Relaxed structures from a DFT study of interstitial O in amorphous InGaZnO4 (cooled at 270 K/ps)

They can include metastable forms and reference structures, such as a clean host or a free molecule. Learned potentials proposed many of the starting structures, and made any amorphous part.

A periodic cell (Ga24In24O97Zn24, charge -2), relaxed in HSE06:
169
Lattice="12.9558 0 0 0 12.9558 0 0 0 12.9558" pbc="T T T"
In 12.364 8.981 0.129
Zn 4.541 12.217 0.097
O 4.557 4.323 0.176
Ga 10.106 4.992 0.392
O 9.384 6.654 0.361
O 10.508 1.367 0.548
Zn 4.428 2.188 0.677
Zn 7.552 3.409 0.7
Ga 1.978 10.508 0.699
Ga 5.256 5.967 0.875
O 6.004 10.594 0.931
Zn 12.029 0.06 0.996
O 10.081 9.542 1.039
O 7.867 12.813 1.038
O 11.691 4.486 1.206
O 2.532 1.464 1.255
O 3.704 6.905 1.269
O 0.266 10.84 1.257
O 9.289 3.703 1.407
In 0.398 5.716 1.394
O 12.2 7.501 1.54
O 1.749 4.148 1.584
O 4.907 0.257 1.679
Zn 10.028 7.757 1.749
O 6.15 2.574 1.812
Ga 10.946 2.787 1.822
O 12.58 1.733 1.918
O 3.246 10.022 1.897
Ga 6.613 0.736 2.121
Ga 1.242 2.482 2.138
Zn 9.496 11.023 2.068
O 6.126 5.416 2.388
O 11.035 12.086 2.419
Zn 3.83 8.222 2.629
Ga 6.202 10.252 2.737
Zn 3.28 0.508 2.866
O 5.766 8.505 2.914
Ga 5.656 3.806 3.179
O 7.954 10.733 3.209
In 0.018 11.339 3.26
O 0.977 6.274 3.359
O 10.267 7.198 3.513
O 10.6 2.411 3.6
O 2.063 12.018 3.603
Zn 10.77 0.545 3.69
O 3.906 3.868 3.668
Ga 3.291 10.674 3.658
Zn 2.649 5.405 3.809
Zn 6.202 6.833 3.761
In 12.326 7.516 3.751
O 5.048 11.254 3.83
O 7.18 0.643 3.853
O 1.521 2.123 3.961
O 12.676 9.514 4.04
O 4.271 1.302 4.344
O 3.073 9.002 4.359
O 6.879 3.553 4.51
O 4.377 6.501 4.646
O 12.339 12.653 4.753
Ga 3.064 2.663 4.904
Ga 8.431 11.219 4.912
Ga 7.795 1.982 4.964
O 7.548 6.65 5.07
O 9.527 12.718 5.115
In 5.487 12.832 5.224
Zn 11.034 3.132 5.336
In 9.352 7.662 5.296
O 9.363 9.757 5.531
In 0.734 0.945 5.637
O 2.329 4.442 5.612
Ga 4.015 8.074 5.615
O 9.125 2.918 5.822
In 8.098 4.774 5.781
O 11.529 7.71 5.864
Zn 12.344 9.531 5.896
O 7.079 11.559 6.124
O 12.129 4.432 6.295
Zn 3.969 5.413 6.326
O 5.349 9.118 6.339
O 6.754 1.324 6.414
O 2.432 1.722 6.444
Ga 10.92 12.821 6.354
O 11.754 1.553 6.468
O 9.723 5.914 6.573
O 4.179 12.19 6.733
Ga 0.967 4.621 6.862
O 3.178 7.115 6.933
O 11.389 11.108 6.881
Ga 11.56 6.179 7.004
O 0.929 9.545 7.044
O 0.414 6.31 7.443
O 8.424 8.194 7.512
Ga 6.595 8.397 7.516
O 4.797 4.28 7.594
O 7.338 4.406 7.617
In 9.792 9.834 7.596
O 0.892 12.699 7.604
In 7.787 12.756 7.631
O 9.769 0.474 7.879
In 4.673 10.579 7.867
In 6.222 2.604 7.98
In 1.628 7.906 7.988
In 2.97 0.434 8.054
Zn 10.619 2.316 8.096
O 5.69 6.996 8.219
O 1.688 3.824 8.334
Zn 8.949 6.422 8.369
In 12.934 10.762 8.379
O 11.401 9.22 8.733
O 4.369 1.84 8.84
O 3.358 9.24 8.818
O 6.29 9.681 8.836
Ga 6.283 5.333 8.876
O 8.748 11.115 8.896
O 10.851 6.512 8.965
Ga 0.125 0.602 9.075
O 9.819 3.754 9.073
O 6.98 0.845 9.168
In 3.586 3.848 9.186
O 12.188 2.145 9.286
O 3.974 11.955 9.455
O 11.869 12.239 9.594
In 4.203 7.516 9.702
O 7.777 6.039 9.81
O 1.729 0.99 9.896
O 6.43 3.52 9.908
O 2.026 7.105 9.882
In 9.844 12.611 9.922
Ga 10.933 4.926 9.973
Zn 7.763 9.754 10.027
O 4.742 5.542 10.123
O 1.046 10.603 10.121
In 0.836 3.215 10.159
Ga 11.021 8.225 10.207
O 12.715 4.967 10.332
In 5.246 0.584 10.352
In 2.999 10.424 10.62
In 8.432 3.342 10.713
O 9.222 8.329 10.695
O 9.951 1.447 10.933
Ga 0.673 6.444 10.925
O 2.696 3.693 10.993
Zn 12.649 11.339 11.27
O 12.203 7.491 11.395
Zn 5.579 4.352 11.487
O 10.028 4.609 11.54
O 4.118 8.759 11.502
O 11.347 9.952 11.541
O 5.874 12.089 11.649
Zn 11.711 1.706 11.791
In 8.015 6.683 11.76
O 9.004 12.014 11.838
O 7.49 9.787 11.935
O 4.054 1.222 11.973
In 1.914 0.929 12.094
O 0.457 2.515 12.074
O 7.661 2.029 12.204
O 7.351 4.706 12.233
Zn 9.491 9.802 12.169
O 12.903 12.918 12.254
O 2.765 11.667 12.428
O 1.522 6.106 12.546
Ga 8.986 0.84 12.599
O 1.485 9.059 12.646
O 6.195 7.148 12.745
Zn 2.811 7.681 12.692
Zn 5.759 9.021 12.69
Ga 7.253 11.521 12.666
Zn 2.588 4.384 12.765
